Relaxed surfaces of Fe (Fm-3m)

Miller indices refer to the conventional cell with roughly a = 3.7 Å. A slab's termination, or an adsorbate's site, needn't be the most stable one. Unless it was free, the lattice is the bulk crystal's, which may come from another functional.

A (111) slab with O added as an adsorbate (Fe28O, net moment 75.1 μB), relaxed in RPBE with the first 14 atoms held:
29
Lattice="-1.3001 6.7554 0 -6.5004 2.2518 0 0 0 20.509" pbc="T T F"
Fe 0 0 5.802
Fe -3.9 2.252 5.802
Fe -1.3 2.252 5.802
Fe -5.2 4.504 5.802
Fe -2.6 4.504 5.802
Fe -6.5 6.755 5.802
Fe -3.9 6.755 5.802
Fe -2.6 1.501 7.934
Fe -6.5 3.753 7.934
Fe -3.9 3.753 7.934
Fe -1.3 3.753 7.934
Fe -5.2 6.005 7.934
Fe -2.6 6.005 7.934
Fe -6.5 8.257 7.934
Fe -2.607 3.605 10.043
Fe -6.498 5.85 10.032
Fe -3.89 1.351 10.053
Fe -1.3 1.352 10.058
Fe -5.21 3.592 10.061
Fe -3.888 5.845 10.06
Fe -1.309 5.836 10.061
Fe -3.905 3.473 12.118
Fe -1.302 3.514 12.098
Fe -5.215 5.707 12.089
Fe -6.473 7.977 12.101
Fe -2.641 1.22 12.195
Fe -6.465 3.496 12.202
Fe -2.587 5.665 12.245
O -1.3 0.496 13.299
